Relaxed structures: Fm-3m Ca(111) on Fm-3m CaO(100)

7 cells of Ca(111) on 8 of CaO(100), with [1-21] along [011]; the film is strained by −0.4% and −1.4% in the plane and +0.2% along its normal. The learned potential PET-MAD placed the film on the substrate, for up to three pairs of terminations. DFT then relaxed up to 6 Å on each side of the interface, with the rest of the substrate held and the rest of the film rigid, and the same atoms of each slab alone.

The interface (Ca92O64), relaxed in r2SCAN+rVV10:
156
Lattice="-6.7783 0 0 -3.3892 -13.5567 0 0 0 43.2" pbc="T T F"
Ca -8.472 -11.865 7.018
Ca -5.083 -11.865 7.018
O -6.779 -10.171 7.049
O -3.39 -10.171 7.049
Ca -8.472 -8.476 7.018
Ca -5.083 -8.476 7.018
O -6.779 -6.781 7.049
O -3.39 -6.781 7.049
Ca -5.083 -5.087 7.018
Ca -1.694 -5.087 7.018
O -6.779 -3.392 7.049
O -3.39 -3.392 7.049
Ca -5.083 -1.698 7.018
Ca -1.694 -1.698 7.018
O -3.39 -0.003 7.049
O -0.001 -0.003 7.049
O -8.474 -11.862 9.393
O -5.085 -11.862 9.393
Ca -6.778 -10.169 9.383
Ca -3.389 -10.169 9.383
O -8.474 -8.473 9.393
O -5.085 -8.473 9.393
Ca -6.778 -6.779 9.383
Ca -3.389 -6.779 9.383
O -5.085 -5.084 9.393
O -1.695 -5.084 9.393
Ca -6.778 -3.39 9.383
Ca -3.389 -3.39 9.383
O -5.085 -1.695 9.393
O -1.695 -1.695 9.393
Ca -6.778 -0.001 9.383
Ca -3.389 -0.001 9.383
Ca -8.473 -11.862 11.775
Ca -5.084 -11.862 11.775
O -6.778 -10.167 11.775
O -3.389 -10.167 11.775
Ca -8.473 -8.473 11.775
Ca -5.084 -8.473 11.775
O -6.778 -6.778 11.775
O -3.389 -6.778 11.775
Ca -5.084 -5.084 11.775
Ca -1.695 -5.084 11.775
O -6.778 -3.389 11.775
O -3.389 -3.389 11.775
Ca -5.084 -1.695 11.775
Ca -1.695 -1.695 11.775
O -3.389 0 11.775
O 0 0 11.775
O -8.473 -11.862 14.172
O -5.084 -11.862 14.172
Ca -6.778 -10.167 14.172
Ca -3.389 -10.167 14.172
O -8.473 -8.473 14.172
O -5.084 -8.473 14.172
Ca -6.778 -6.778 14.172
Ca -3.389 -6.778 14.172
O -5.084 -5.084 14.172
O -1.695 -5.084 14.172
Ca -6.778 -3.389 14.172
Ca -3.389 -3.389 14.172
O -5.084 -1.695 14.172
O -1.695 -1.695 14.172
Ca -3.389 0 14.172
Ca 0 0 14.172
Ca -8.473 -11.862 16.568
Ca -5.084 -11.862 16.568
O -6.778 -10.167 16.568
O -3.389 -10.167 16.568
Ca -8.473 -8.473 16.568
Ca -5.084 -8.473 16.568
O -6.778 -6.778 16.568
O -3.389 -6.778 16.568
Ca -5.084 -5.084 16.568
Ca -1.695 -5.084 16.568
O -6.778 -3.389 16.568
O -3.389 -3.389 16.568
Ca -5.084 -1.695 16.568
Ca -1.695 -1.695 16.568
O -3.389 0 16.568
O 0 0 16.568
O -8.473 -11.862 18.965
O -5.084 -11.862 18.965
Ca -6.778 -10.167 18.965
Ca -3.389 -10.167 18.965
O -8.473 -8.473 18.965
O -5.084 -8.473 18.965
Ca -6.778 -6.778 18.965
Ca -3.389 -6.778 18.965
O -5.084 -5.084 18.965
O -1.695 -5.084 18.965
Ca -6.778 -3.389 18.965
Ca -3.389 -3.389 18.965
O -5.084 -1.695 18.965
O -1.695 -1.695 18.965
Ca -3.389 0 18.965
Ca 0 0 18.965
Ca -5.082 -11.852 21.331
Ca -5.082 -8.469 21.333
Ca -5.082 -5.084 21.334
Ca -5.082 -1.701 21.332
O -10.165 -13.555 21.354
O -6.777 -13.555 21.354
Ca -8.47 -11.857 21.355
O -6.808 -10.171 21.367
O -3.355 -10.171 21.367
Ca -8.47 -8.472 21.374
O -6.805 -6.776 21.368
O -3.358 -6.776 21.368
Ca -1.692 -5.081 21.374
O -6.807 -3.382 21.368
O -3.355 -3.382 21.368
Ca -1.692 -1.695 21.356
O -5.079 -11.848 23.602
O -5.079 -8.466 23.585
O -5.079 -5.086 23.588
O -5.079 -1.703 23.607
Ca -10.162 -13.551 23.697
Ca -6.774 -13.553 23.697
Ca -3.436 -10.167 23.749
Ca -3.435 -6.776 23.747
Ca -3.435 -3.381 23.749
Ca -6.722 -10.169 23.751
Ca -6.724 -6.775 23.75
Ca -6.722 -3.381 23.753
O -8.468 -11.914 23.919
O -8.469 -8.491 23.924
O -1.69 -5.054 23.925
O -1.689 -1.63 23.919
Ca -8.458 -12.27 26.374
Ca -8.459 -8.584 26.371
Ca -1.682 -4.934 26.371
Ca -1.682 -1.242 26.377
Ca -5.074 -10.769 27.04
Ca -5.069 -2.7 27.022
Ca -5.069 -6.728 27.111
Ca -3.821 -12.674 29.878
Ca -7.355 -10.554 29.883
Ca -7.388 -6.747 29.891
Ca -7.347 -2.935 29.875
Ca -3.82 -0.81 29.876
Ca -3.912 -8.719 30.001
Ca -3.91 -4.757 30.002
Ca -6.14 -12.566 33.104
Ca -2.75 -10.63 33.104
Ca -6.14 -8.693 33.104
Ca -2.75 -6.756 33.104
Ca -6.14 -4.82 33.104
Ca -2.75 -2.883 33.104
Ca -6.14 -0.946 33.104
Ca -8.371 -12.565 36.236
Ca -4.982 -10.628 36.236
Ca -8.371 -8.691 36.236
Ca -4.982 -6.755 36.236
Ca -1.593 -4.818 36.236
Ca -4.982 -2.881 36.236
Ca -1.593 -0.945 36.236

The strained slab of Fm-3m Ca(111) alone (Ca28), relaxed in r2SCAN+rVV10:
28
Lattice="-6.7783 0 0 -3.3892 -13.5567 0 0 0 23.04" pbc="T T F"
Ca -8.445 -12.539 6.786
Ca -5.056 -10.601 6.788
Ca -8.441 -8.666 6.786
Ca -5.051 -6.732 6.787
Ca -1.66 -4.793 6.788
Ca -5.052 -2.857 6.786
Ca -1.664 -0.918 6.789
Ca -3.884 -12.533 9.923
Ca -7.272 -10.598 9.921
Ca -3.879 -8.66 9.922
Ca -7.27 -6.725 9.923
Ca -3.885 -4.789 9.921
Ca -7.274 -2.847 9.922
Ca -3.885 -0.914 9.921
Ca -6.114 -12.54 13.122
Ca -2.725 -10.603 13.122
Ca -6.114 -8.666 13.122
Ca -2.725 -6.73 13.122
Ca -6.114 -4.793 13.122
Ca -2.725 -2.857 13.122
Ca -6.114 -0.92 13.122
Ca -8.346 -12.538 16.254
Ca -4.957 -10.602 16.254
Ca -8.346 -8.665 16.254
Ca -4.957 -6.728 16.254
Ca -1.567 -4.792 16.254
Ca -4.957 -2.855 16.254
Ca -1.567 -0.918 16.254
